Relaxed crystal structures

Na6ZnGe2 (C2/m), relaxed in r2SCAN:
{"group": "C2/m", "cell": {"a": 9.676, "b": 5.199, "c": 8.976, "beta": 100.02}, "sites": [["Zn", "2a", 0, 0, 0], ["Ge", "4i", 0.1425, 0, 0.2452], ["Na", "4i", 0.7086, 0, 0.0773], ["Na", "4i", 0.4668, 0, 0.2699], ["Na", "4i", 0.8226, 0, 0.418]]}

K4GeO4 (I-42m), relaxed in r2SCAN:
{"group": "I-42m", "cell": {"a": 8.738, "c": 5.693}, "sites": [["K", "8i", 0.1758, 0.1758, 0.3691], ["Ge", "2a", 0, 0, 0], ["O", "8i", 0.116, 0.116, 0.8164]]}

Na4GeO4 (I-4), relaxed in r2SCAN:
{"group": "I-4", "cell": {"a": 7.738, "c": 5.274}, "sites": [["Ge", "2a", 0, 0, 0], ["O", "8g", 0.1035, 0.1528, 0.1977], ["Na", "8g", 0.244, 0.1239, 0.5657]]}

K2ZnGeO4 (I-4), relaxed in r2SCAN:
{"group": "I-4", "cell": {"a": 5.701, "c": 7.451}, "sites": [["Ge", "2a", 0, 0, 0], ["Zn", "2c", 0, 0.5, 0.25], ["K", "2b", 0, 0, 0.5], ["K", "2d", 0, 0.5, 0.75], ["O", "8g", 0.1305, 0.227, 0.1261]]}

K2ZnO2 (Cmc21), relaxed in r2SCAN:
{"group": "Cmc2_1", "cell": {"a": 7.268, "b": 11.589, "c": 5.96}, "sites": [["Zn", "4a", 0, 0.0967, 0.32], ["O", "4a", 0, 0.0314, 0.0369], ["O", "4a", 0, 0.2386, 0.4526], ["K", "8b", 0.2258, 0.1477, 0.7743]]}
